Relaxed surfaces of Sc11Ge10 (I4/mmm)

Miller indices refer to the conventional cell with roughly a = 10.3 Å, c = 15.3 Å. A slab's termination, or an adsorbate's site, needn't be the most stable one. Unless it was free, the lattice is the bulk crystal's, which may come from another functional.

A (114) slab with H added as an adsorbate (60 Ge, 1 H and 66 Sc atoms), relaxed in RPBE with the first 84 atoms held:
127
Lattice="14.7384 0 0 7.3692 16.6451 0 0 0 24.8286" pbc="T T F"
Ge 10.017 11.29 6.193
Ge 19.46 11.29 6.193
Ge 4.621 5.926 6.441
Ge 10.118 5.926 6.441
Ge 7.369 1.723 6.488
Sc 4.866 8.63 6.549
Sc 9.872 8.63 6.549
Ge 14.738 12.017 6.473
Sc 7.369 5.996 6.621
Sc 7.369 11.233 6.592
Ge 12.963 13.775 7.134
Ge 16.514 13.775 7.134
Sc 12.699 16.611 7.117
Sc 16.778 16.611 7.117
Ge 14.738 2.247 7.306
Sc 5.47 3.375 7.555
Sc 9.268 3.375 7.555
Sc 12.88 7.352 7.58
Sc 16.597 7.352 7.58
Sc 12.296 10.877 7.569
Sc 17.181 10.877 7.569
Ge 7.369 8.64 7.704
Sc 10.131 13.511 7.707
Sc 19.346 13.511 7.707
Sc 2.43 2.219 8.285
Sc 12.308 2.219 8.285
Ge 3.186 4.894 8.348
Ge 11.553 4.894 8.348
Ge 14.738 9.827 8.418
Ge 14.738 15.229 8.483
Ge 10.106 16.074 8.534
Ge 19.37 16.074 8.534
Sc 14.738 4.757 8.659
Sc 7.369 16.165 8.756
Ge 7.369 12.877 8.994
Ge 11.089 8.645 9.108
Ge 18.388 8.645 9.108
Sc 5.55 6.632 9.199
Sc 9.188 6.632 9.199
Sc 5.478 10.653 9.216
Sc 9.26 10.653 9.216
Ge 7.369 4.418 9.279
Ge 4.741 1.268 9.625
Sc 7.369 1.304 9.644
Ge 9.997 1.268 9.625
Sc 14.738 12.538 9.664
Ge 14.738 7.569 9.824
Ge 11.695 12.436 9.858
Ge 17.782 12.436 9.858
Sc 12.311 15.13 9.948
Sc 17.165 15.13 9.948
Ge 14.738 1.952 9.984
Ge 7.369 8.705 10.42
Sc 12.311 6.478 10.575
Sc 17.165 6.478 10.575
Ge 1.856 3.595 10.846
Sc 4.782 3.595 10.846
Sc 9.957 3.595 10.846
Ge 12.882 3.595 10.846
Sc 12.882 9.837 10.816
Sc 16.595 9.837 10.816
Sc 9.226 13.998 10.877
Sc 20.251 13.998 10.877
Sc 2.427 0.712 11.117
Sc 12.311 0.712 11.117
Ge 14.738 15.131 11.273
Ge 14.738 5.239 11.709
Sc 4.942 8.705 11.744
Sc 9.796 8.705 11.744
Ge 10.412 11.399 11.834
Ge 19.064 11.399 11.834
Ge 7.369 16.266 11.869
Sc 7.369 5.886 12.049
Sc 7.369 11.297 12.029
Ge 4.741 5.922 12.068
Ge 9.997 5.922 12.068
Ge 7.369 2.773 12.413
Sc 12.882 13.125 12.541
Sc 16.595 13.125 12.541
Sc 5.513 0.59 12.576
Sc 9.226 0.59 12.576
Ge 11.054 15.18 12.559
Ge 18.423 15.18 12.559
Ge 14.738 10.943 12.704
Sc 14.738 7.792 12.879
Sc 14.739 2.465 13.114
Ge 12.03 7.773 13.117
Ge 17.449 7.779 13.123
Ge 7.357 13.994 13.235
Ge 3.134 2.271 13.292
Ge 11.598 2.29 13.273
Sc 2.37 4.97 13.323
Sc 12.369 4.974 13.322
Ge 7.373 8.584 13.289
Sc 19.663 12.946 14.108
Ge 14.691 15.189 14.077
Sc 20.304 16.5 14.14
Sc 12.208 10.229 14.177
Sc 17.284 10.245 14.191
Sc 9.829 13.062 14.197
Sc 9.182 16.422 14.218
Sc 5.366 3.843 14.251
Sc 9.375 3.848 14.252
Ge 9.226 10.153 14.334
Ge 5.539 10.117 14.385
Sc 5.226 7.145 14.672
Sc 9.515 7.148 14.673
Ge 14.738 4.921 14.962
Sc 7.362 1.184 15.119
Ge 7.371 5.462 15.08
Ge 7.381 11.819 15.136
Sc 12.12 15.208 15.199
Sc 17.2 15.23 15.16
Sc 14.765 12.281 15.268
H 10.051 14.874 15.281
Ge 4.518 1.331 15.379
Ge 10.234 1.31 15.371
Ge 12.132 12.573 15.439
Ge 14.748 9.332 15.501
Ge 17.416 12.619 15.478
Ge 14.73 1.215 15.695
Sc 13.1 7.098 15.699
Sc 16.384 7.093 15.699
Sc 2.091 3.041 15.81
Sc 12.641 3.04 15.804
Ge 3.648 5.316 15.887
Ge 11.092 5.324 15.888

A (114) slab with OH added as an adsorbate (60 Ge, 1 H, 1 O and 66 Sc atoms), relaxed in RPBE with the first 84 atoms held:
128
Lattice="14.7384 0 0 7.3692 16.6451 0 0 0 24.8286" pbc="T T F"
Ge 3.655 5.318 6.429
Ge 11.083 5.318 6.429
Sc 2.097 3.049 6.522
Sc 12.642 3.049 6.522
Ge 14.738 1.223 6.641
Sc 13.081 7.099 6.586
Sc 16.395 7.099 6.586
Ge 14.738 9.337 6.725
Ge 12.081 12.616 6.868
Ge 17.396 12.616 6.868
Ge 4.503 1.315 6.959
Ge 10.235 1.315 6.959
Sc 14.738 12.263 7.049
Sc 7.369 1.205 7.215
Ge 7.369 11.79 7.191
Sc 12.253 15.232 7.164
Sc 17.224 15.232 7.164
Ge 14.738 4.946 7.346
Ge 7.369 5.474 7.261
Sc 5.205 7.148 7.668
Sc 9.534 7.148 7.668
Ge 5.517 10.111 7.966
Ge 9.222 10.111 7.966
Sc 5.361 3.855 8.08
Sc 9.377 3.855 8.08
Sc 12.209 10.23 8.134
Sc 17.268 10.23 8.134
Sc 9.817 12.948 8.217
Sc 19.66 12.948 8.217
Sc 9.171 16.502 8.19
Sc 20.306 16.502 8.19
Ge 14.738 15.201 8.275
Sc 2.37 4.993 8.994
Sc 12.368 4.993 8.994
Ge 7.369 8.579 9.039
Ge 3.135 2.299 9.057
Ge 11.604 2.299 9.057
Ge 7.369 14.011 9.063
Sc 14.738 2.478 9.219
Ge 12.11 7.793 9.279
Sc 14.738 7.829 9.26
Ge 17.367 7.793 9.279
Ge 14.738 10.943 9.625
Sc 5.513 0.59 9.752
Sc 9.226 0.59 9.752
Sc 12.882 13.125 9.788
Sc 16.595 13.125 9.788
Ge 11.054 15.18 9.77
Ge 18.423 15.18 9.77
Ge 7.369 2.773 9.915
Ge 4.741 5.922 10.261
Sc 7.369 5.886 10.28
Ge 9.997 5.922 10.261
Sc 7.369 11.297 10.3
Ge 10.412 11.399 10.495
Ge 19.064 11.399 10.495
Ge 7.369 16.266 10.46
Ge 14.738 5.239 10.62
Sc 4.942 8.705 10.584
Sc 9.796 8.705 10.584
Ge 14.738 15.131 11.056
Sc 2.427 0.712 11.212
Sc 12.311 0.712 11.212
Ge 1.856 3.595 11.482
Sc 4.782 3.595 11.482
Sc 9.957 3.595 11.482
Ge 12.882 3.595 11.482
Sc 12.882 9.837 11.513
Sc 16.595 9.837 11.513
Sc 9.226 13.998 11.452
Sc 20.251 13.998 11.452
Sc 12.311 6.478 11.753
Sc 17.165 6.478 11.753
Ge 7.369 8.705 11.909
Ge 14.738 1.952 12.345
Sc 12.311 15.13 12.38
Sc 17.165 15.13 12.38
Ge 14.738 7.569 12.505
Ge 11.695 12.436 12.47
Ge 17.782 12.436 12.47
Ge 4.741 1.268 12.704
Sc 7.369 1.304 12.685
Ge 9.997 1.268 12.704
Sc 14.738 12.538 12.665
Ge 7.369 4.471 12.917
Sc 5.545 6.646 13.125
Sc 9.193 6.646 13.125
Sc 5.478 10.659 13.112
Sc 9.261 10.659 13.112
Ge 11.098 8.649 13.232
Ge 18.379 8.649 13.232
Ge 7.369 12.878 13.331
Sc 7.369 16.17 13.571
Sc 14.738 4.775 13.715
Ge 14.738 15.226 13.844
Ge 10.108 16.084 13.806
Ge 19.368 16.084 13.806
Ge 14.738 9.829 13.919
Sc 2.428 2.229 14.034
Sc 12.31 2.229 14.034
Ge 3.218 4.89 13.952
Ge 11.52 4.889 13.952
Ge 7.369 8.653 14.63
Sc 10.13 13.516 14.618
Sc 19.347 13.515 14.618
Sc 5.507 3.399 14.729
Sc 9.231 3.399 14.729
Sc 12.925 7.316 14.746
Sc 16.552 7.316 14.746
Sc 12.29 10.866 14.763
Sc 17.186 10.866 14.763
Ge 14.738 2.25 15.028
Ge 12.96 13.77 15.192
Ge 16.517 13.77 15.191
Sc 12.704 16.609 15.207
Sc 16.772 16.609 15.207
O 14.738 6.249 15.494
Sc 7.37 6.021 15.707
Sc 7.369 11.237 15.739
Ge 7.369 1.736 15.827
Sc 4.856 8.63 15.786
Sc 9.882 8.631 15.786
Ge 4.63 5.919 15.887
Ge 10.109 5.92 15.887
Ge 14.738 12.02 15.852
Ge 10.015 11.296 16.137
Ge 19.462 11.295 16.137
H 14.738 5.747 16.328

A (114) slab with OH added as an adsorbate (60 Ge, 1 H, 1 O and 66 Sc atoms), relaxed in RPBE with the first 84 atoms held:
128
Lattice="14.7384 0 0 7.3692 16.6451 0 0 0 24.8286" pbc="T T F"
Ge 10.017 11.29 6.193
Ge 19.46 11.29 6.193
Ge 4.621 5.926 6.441
Ge 10.118 5.926 6.441
Ge 7.369 1.723 6.488
Sc 4.866 8.63 6.549
Sc 9.872 8.63 6.549
Ge 14.738 12.017 6.473
Sc 7.369 5.996 6.621
Sc 7.369 11.233 6.592
Ge 12.963 13.775 7.134
Ge 16.514 13.775 7.134
Sc 12.699 16.611 7.117
Sc 16.778 16.611 7.117
Ge 14.738 2.247 7.306
Sc 5.47 3.375 7.555
Sc 9.268 3.375 7.555
Sc 12.88 7.352 7.58
Sc 16.597 7.352 7.58
Sc 12.296 10.877 7.569
Sc 17.181 10.877 7.569
Ge 7.369 8.64 7.704
Sc 10.131 13.511 7.707
Sc 19.346 13.511 7.707
Sc 2.43 2.219 8.285
Sc 12.308 2.219 8.285
Ge 3.186 4.894 8.348
Ge 11.553 4.894 8.348
Ge 14.738 9.827 8.418
Ge 14.738 15.229 8.483
Ge 10.106 16.074 8.534
Ge 19.37 16.074 8.534
Sc 14.738 4.757 8.659
Sc 7.369 16.165 8.756
Ge 7.369 12.877 8.994
Ge 11.089 8.645 9.108
Ge 18.388 8.645 9.108
Sc 5.55 6.632 9.199
Sc 9.188 6.632 9.199
Sc 5.478 10.653 9.216
Sc 9.26 10.653 9.216
Ge 7.369 4.418 9.279
Ge 4.741 1.268 9.625
Sc 7.369 1.304 9.644
Ge 9.997 1.268 9.625
Sc 14.738 12.538 9.664
Ge 14.738 7.569 9.824
Ge 11.695 12.436 9.858
Ge 17.782 12.436 9.858
Sc 12.311 15.13 9.948
Sc 17.165 15.13 9.948
Ge 14.738 1.952 9.984
Ge 7.369 8.705 10.42
Sc 12.311 6.478 10.575
Sc 17.165 6.478 10.575
Ge 1.856 3.595 10.846
Sc 4.782 3.595 10.846
Sc 9.957 3.595 10.846
Ge 12.882 3.595 10.846
Sc 12.882 9.837 10.816
Sc 16.595 9.837 10.816
Sc 9.226 13.998 10.877
Sc 20.251 13.998 10.877
Sc 2.427 0.712 11.117
Sc 12.311 0.712 11.117
Ge 14.738 15.131 11.273
Ge 14.738 5.239 11.709
Sc 4.942 8.705 11.744
Sc 9.796 8.705 11.744
Ge 10.412 11.399 11.834
Ge 19.064 11.399 11.834
Ge 7.369 16.266 11.869
Sc 7.369 5.886 12.049
Sc 7.369 11.297 12.029
Ge 4.741 5.922 12.068
Ge 9.997 5.922 12.068
Ge 7.369 2.773 12.413
Sc 12.882 13.125 12.541
Sc 16.595 13.125 12.541
Sc 5.513 0.59 12.576
Sc 9.226 0.59 12.576
Ge 11.054 15.18 12.559
Ge 18.423 15.18 12.559
Ge 14.738 10.943 12.704
Sc 14.739 7.794 12.879
Sc 14.735 2.472 13.111
Ge 12.029 7.764 13.116
Ge 17.452 7.779 13.124
Ge 7.338 13.97 13.192
Ge 3.14 2.275 13.291
Ge 11.597 2.291 13.274
Sc 2.37 4.97 13.32
Sc 12.37 4.972 13.32
Ge 7.374 8.581 13.283
Sc 19.666 12.947 14.099
Ge 14.684 15.185 14.088
Sc 20.298 16.504 14.14
Sc 5.377 3.852 14.246
Sc 12.217 10.22 14.161
Sc 17.293 10.248 14.189
Sc 9.818 13.073 14.246
Sc 9.161 16.441 14.218
Sc 9.375 3.85 14.252
Ge 9.227 10.153 14.331
Ge 5.548 10.112 14.402
Sc 5.23 7.148 14.675
Sc 9.518 7.154 14.67
Ge 14.738 4.919 14.959
Sc 7.368 1.182 15.121
Ge 7.377 5.47 15.083
Ge 7.385 11.818 15.138
Sc 12.091 15.213 15.228
Sc 17.203 15.227 15.157
Sc 14.795 12.276 15.267
Ge 10.239 1.307 15.371
Ge 4.557 1.364 15.383
Ge 12.18 12.555 15.392
Ge 14.755 9.327 15.5
Ge 17.437 12.616 15.491
O 9.897 14.918 15.543
Ge 14.724 1.223 15.703
Sc 13.102 7.099 15.698
Sc 16.388 7.089 15.698
Sc 2.097 3.049 15.804
Sc 12.636 3.046 15.805
Ge 3.655 5.317 15.89
Ge 11.092 5.327 15.889
H 9.486 14.882 16.424

A (001) slab (20 Ge and 22 Sc atoms), relaxed in RPBE with the first 26 atoms held:
42
Lattice="10.4216 0 0 0 10.4216 0 0 0 21.0559" pbc="T T F"
Ge 3.767 0 6.162
Ge 6.655 0 6.162
Ge 0 3.767 6.162
Ge 3.926 3.926 6.223
Ge 6.496 3.926 6.223
Ge 3.926 6.496 6.223
Ge 6.496 6.496 6.223
Ge 0 6.655 6.162
Sc 1.944 1.944 6.475
Sc 8.477 1.944 6.475
Sc 1.944 8.477 6.475
Sc 8.477 8.477 6.475
Sc 5.211 1.78 7.66
Sc 1.78 5.211 7.66
Sc 8.642 5.211 7.66
Sc 5.211 8.642 7.66
Ge 0 0 7.97
Sc 5.211 5.211 8.732
Ge 3.059 3.059 8.952
Ge 7.363 3.059 8.952
Ge 3.059 7.363 8.952
Ge 7.363 7.363 8.952
Sc 2.625 0 9.128
Sc 7.796 0 9.128
Sc 0 2.625 9.128
Sc 0 7.796 9.128
Ge 5.211 0 10.077
Ge 0 5.211 10.077
Sc 5.211 2.626 10.921
Sc 2.626 5.211 10.921
Sc 7.796 5.211 10.921
Sc 5.211 7.796 10.921
Sc 0 0 11.221
Ge 2.046 2.046 11.329
Ge 8.376 2.046 11.329
Ge 2.046 8.376 11.329
Ge 8.376 8.376 11.329
Ge 5.211 5.211 11.718
Sc 3.532 0 12.314
Sc 6.889 0 12.314
Sc 0 3.532 12.314
Sc 0 6.889 12.314

A (001) slab (20 Ge and 22 Sc atoms), relaxed in RPBE with the first 16 atoms held:
42
Lattice="10.4216 0 0 0 10.4216 0 0 0 21.0559" pbc="T T F"
Sc 3.531 0 6.248
Sc 6.89 0 6.248
Sc 0 3.531 6.248
Sc 0 6.89 6.248
Ge 5.211 5.211 6.842
Ge 2.045 2.045 7.227
Ge 8.376 2.045 7.227
Ge 2.045 8.376 7.227
Ge 8.376 8.376 7.227
Sc 0 0 7.335
Sc 5.211 2.624 7.637
Sc 2.624 5.211 7.637
Sc 7.797 5.211 7.637
Sc 5.211 7.797 7.637
Ge 5.211 0 8.488
Ge 0 5.211 8.488
Sc 2.656 0 9.409
Sc 7.766 0 9.409
Sc 0 2.656 9.409
Sc 0 7.766 9.409
Ge 3.059 3.059 9.626
Ge 7.363 3.059 9.626
Ge 3.059 7.363 9.626
Ge 7.363 7.363 9.626
Sc 5.211 5.211 9.823
Ge 0 0 10.634
Sc 5.211 1.78 10.904
Sc 1.78 5.211 10.904
Sc 8.642 5.211 10.904
Sc 5.211 8.642 10.904
Sc 1.938 1.938 12.082
Sc 8.483 1.938 12.082
Sc 1.938 8.483 12.082
Sc 8.483 8.483 12.082
Ge 3.923 3.923 12.344
Ge 6.499 3.923 12.344
Ge 3.923 6.499 12.344
Ge 6.499 6.499 12.344
Ge 3.769 0 12.401
Ge 6.652 0 12.401
Ge 0 3.769 12.401
Ge 0 6.652 12.401

A (001) slab with H added as an adsorbate (20 Ge, 1 H and 22 Sc atoms), relaxed in RPBE with the first 26 atoms held:
43
Lattice="10.4216 0 0 0 10.4216 0 0 0 21.0559" pbc="T T F"
Ge 3.767 0 6.162
Ge 6.655 0 6.162
Ge 0 3.767 6.162
Ge 3.926 3.926 6.223
Ge 6.496 3.926 6.223
Ge 3.926 6.496 6.223
Ge 6.496 6.496 6.223
Ge 0 6.655 6.162
Sc 1.944 1.944 6.475
Sc 8.477 1.944 6.475
Sc 1.944 8.477 6.475
Sc 8.477 8.477 6.475
Sc 5.211 1.78 7.66
Sc 1.78 5.211 7.66
Sc 8.642 5.211 7.66
Sc 5.211 8.642 7.66
Ge 0 0 7.97
Sc 5.211 5.211 8.732
Ge 3.059 3.059 8.952
Ge 7.363 3.059 8.952
Ge 3.059 7.363 8.952
Ge 7.363 7.363 8.952
Sc 2.625 0 9.128
Sc 7.796 0 9.128
Sc 0 2.625 9.128
Sc 0 7.796 9.128
Ge 10.406 5.211 10.01
Ge 5.211 0 10.07
Sc 5.205 2.623 10.917
Sc 7.791 5.21 10.914
Sc 5.209 7.798 10.917
Sc 2.597 5.212 10.954
Sc 10.412 0 11.241
Ge 2.046 2.037 11.323
Ge 8.378 2.056 11.343
Ge 2.044 8.385 11.321
Ge 8.376 8.365 11.343
Ge 5.194 5.211 11.709
Sc 3.538 -0.001 12.31
Sc 6.885 0.001 12.304
Sc 0.026 3.57 12.283
Sc 0.025 6.854 12.284
H 1.242 5.212 12.746

A (001) slab with H added as an adsorbate (20 Ge, 1 H and 22 Sc atoms), relaxed in RPBE with the first 26 atoms held:
43
Lattice="10.4216 0 0 0 10.4216 0 0 0 21.0559" pbc="T T F"
Ge 3.767 0 6.162
Ge 6.655 0 6.162
Ge 0 3.767 6.162
Ge 3.926 3.926 6.223
Ge 6.496 3.926 6.223
Ge 3.926 6.496 6.223
Ge 6.496 6.496 6.223
Ge 0 6.655 6.162
Sc 1.944 1.944 6.475
Sc 8.477 1.944 6.475
Sc 1.944 8.477 6.475
Sc 8.477 8.477 6.475
Sc 5.211 1.78 7.66
Sc 1.78 5.211 7.66
Sc 8.642 5.211 7.66
Sc 5.211 8.642 7.66
Ge 0 0 7.97
Sc 5.211 5.211 8.732
Ge 3.059 3.059 8.952
Ge 7.363 3.059 8.952
Ge 3.059 7.363 8.952
Ge 7.363 7.363 8.952
Sc 2.625 0 9.128
Sc 7.796 0 9.128
Sc 0 2.625 9.128
Sc 0 7.796 9.128
Ge 5.211 0 10.069
Ge 0 5.211 10.106
Sc 5.21 2.623 10.924
Sc 2.652 5.212 10.858
Sc 7.769 5.21 10.859
Sc 5.211 7.799 10.924
Sc 0 0 11.25
Ge 2.048 2.061 11.345
Ge 8.371 2.059 11.346
Ge 2.049 8.363 11.345
Ge 8.373 8.361 11.345
Ge 5.211 5.211 11.717
Sc 3.538 0.002 12.31
Sc 6.884 -0.001 12.311
Sc 10.42 3.561 12.342
Sc 0.001 6.86 12.342
H 0.001 5.211 13.508

A (001) slab with OH added as an adsorbate (20 Ge, 1 H, 1 O and 22 Sc atoms), relaxed in RPBE with the first 26 atoms held:
44
Lattice="10.4216 0 0 0 10.4216 0 0 0 21.0559" pbc="T T F"
Ge 3.767 0 6.162
Ge 6.655 0 6.162
Ge 0 3.767 6.162
Ge 3.926 3.926 6.223
Ge 6.496 3.926 6.223
Ge 3.926 6.496 6.223
Ge 6.496 6.496 6.223
Ge 0 6.655 6.162
Sc 1.944 1.944 6.475
Sc 8.477 1.944 6.475
Sc 1.944 8.477 6.475
Sc 8.477 8.477 6.475
Sc 5.211 1.78 7.66
Sc 1.78 5.211 7.66
Sc 8.642 5.211 7.66
Sc 5.211 8.642 7.66
Ge 0 0 7.97
Sc 5.211 5.211 8.732
Ge 3.059 3.059 8.952
Ge 7.363 3.059 8.952
Ge 3.059 7.363 8.952
Ge 7.363 7.363 8.952
Sc 2.625 0 9.128
Sc 7.796 0 9.128
Sc 0 2.625 9.128
Sc 0 7.796 9.128
Ge 10.395 5.211 10.021
Ge 5.211 0 10.06
Sc 5.206 2.618 10.921
Sc 2.597 5.211 10.945
Sc 7.781 5.211 10.906
Sc 5.206 7.803 10.921
Sc 10.402 0 11.234
Ge 2.061 2.015 11.308
Ge 2.059 8.406 11.307
Ge 8.373 2.068 11.355
Ge 8.372 8.355 11.355
Ge 5.183 5.211 11.725
Sc 6.875 0.001 12.307
Sc 0.069 3.532 12.279
Sc 0.067 6.889 12.278
Sc 3.556 10.42 12.319
O 1.201 5.21 13.059
H 1.885 5.212 13.752

A (001) slab with OH added as an adsorbate (20 Ge, 1 H, 1 O and 22 Sc atoms), relaxed in RPBE with the first 26 atoms held:
44
Lattice="10.4216 0 0 0 10.4216 0 0 0 21.0559" pbc="T T F"
Ge 3.767 0 6.162
Ge 6.655 0 6.162
Ge 0 3.767 6.162
Ge 3.926 3.926 6.223
Ge 6.496 3.926 6.223
Ge 3.926 6.496 6.223
Ge 6.496 6.496 6.223
Ge 0 6.655 6.162
Sc 1.944 1.944 6.475
Sc 8.477 1.944 6.475
Sc 1.944 8.477 6.475
Sc 8.477 8.477 6.475
Sc 5.211 1.78 7.66
Sc 1.78 5.211 7.66
Sc 8.642 5.211 7.66
Sc 5.211 8.642 7.66
Ge 0 0 7.97
Sc 5.211 5.211 8.732
Ge 3.059 3.059 8.952
Ge 7.363 3.059 8.952
Ge 3.059 7.363 8.952
Ge 7.363 7.363 8.952
Sc 2.625 0 9.128
Sc 7.796 0 9.128
Sc 0 2.625 9.128
Sc 0 7.796 9.128
Ge 5.214 0 10.061
Ge 0.012 5.211 10.093
Sc 5.215 2.616 10.924
Sc 2.66 5.211 10.866
Sc 7.772 5.211 10.854
Sc 5.215 7.805 10.924
Sc 0.016 0 11.249
Ge 2.063 2.062 11.353
Ge 8.366 2.052 11.352
Ge 2.063 8.359 11.353
Ge 8.366 8.37 11.352
Ge 5.228 5.211 11.722
Sc 3.556 0 12.315
Sc 6.868 0 12.32
Sc 10.412 3.532 12.334
Sc 10.412 6.889 12.334
O 9.927 5.211 13.556
H 9.262 5.21 14.263

A (101) slab with Ge4Sc2 beyond the crystal's formula (44 Ge and 46 Sc atoms), relaxed in r2SCAN:
90
Lattice="10.2764 0 0 -5.1382 9.2188 0 0 0 32.96" pbc="T T F"
Sc 0 7.117 7.661
Ge -3.06 6.411 7.865
Ge 3.06 6.411 7.865
Ge -2.292 8.68 8.425
Ge 2.292 8.68 8.425
Sc 5.138 8.395 8.53
Sc -1.793 4.217 8.713
Sc 1.793 4.217 8.713
Ge 0 2.234 8.985
Ge 3.898 2.473 9.051
Ge 6.379 2.473 9.051
Sc 5.138 5.083 9.272
Sc 0 9.162 9.838
Ge 0 6.083 10.061
Sc 1.832 1.109 10.594
Sc 8.444 1.109 10.594
Sc -2.561 6.838 10.722
Sc 2.561 6.838 10.722
Ge 3.038 3.938 11.172
Ge 7.238 3.938 11.172
Ge 5.138 7.819 11.297
Sc 0 3.878 11.635
Sc 5.138 2.305 11.719
Ge 3.644 0.05 12.212
Ge 6.633 0.05 12.212
Sc 5.138 5.415 12.763
Sc 0 6.983 12.765
Ge 0 1.513 13.194
Ge -2.101 5.281 13.22
Ge 2.101 5.281 13.22
Sc -3.319 8.242 13.736
Sc 3.319 8.242 13.736
Sc 2.587 2.407 13.835
Sc 7.689 2.407 13.835
Ge 5.138 3.205 14.376
Sc 5.138 0.305 14.559
Sc 0 4.258 15.071
Ge 5.138 7.172 15.241
Ge -1.29 7.038 15.365
Ge 1.29 7.038 15.365
Sc 3.381 5.058 15.624
Sc 6.895 5.058 15.624
Sc 0 0.969 15.96
Ge 3.02 0.59 16.245
Ge 7.257 0.59 16.245
Ge 2.119 2.902 16.715
Ge 8.158 2.902 16.715
Sc 5.138 2.522 17
Sc -3.381 7.652 17.336
Sc 3.381 7.652 17.336
Ge -1.29 5.672 17.595
Ge 1.29 5.672 17.595
Ge 5.138 5.538 17.719
Sc 0 8.452 17.889
Sc 0 3.186 18.401
Ge 0 0.286 18.584
Sc 2.551 1.084 19.125
Sc 7.725 1.084 19.125
Sc 3.319 4.468 19.224
Sc 6.958 4.468 19.224
Ge -2.101 7.429 19.74
Ge 2.101 7.429 19.74
Ge 5.138 1.978 19.766
Sc 0 5.727 20.195
Sc 5.138 7.295 20.197
Ge -1.495 3.441 20.748
Ge 1.495 3.441 20.748
Sc 0 1.186 21.241
Sc 0 8.832 21.325
Ge 5.138 4.891 21.663
Ge -3.038 8.772 21.788
Ge 3.038 8.772 21.788
Sc -2.561 5.872 22.238
Sc 2.561 5.872 22.238
Sc 3.306 2.382 22.366
Sc 6.97 2.382 22.366
Ge 0 6.627 22.899
Sc 0 3.548 23.123
Sc 5.138 7.627 23.689
Ge 1.241 1.018 23.909
Ge 9.036 1.018 23.909
Ge 5.138 1.257 23.975
Sc -1.793 8.493 24.247
Sc 1.793 8.493 24.247
Sc 5.138 4.315 24.43
Ge 2.292 4.03 24.535
Ge 7.984 4.03 24.535
Ge -3.06 6.299 25.096
Ge 3.06 6.299 25.096
Sc 0 5.593 25.299
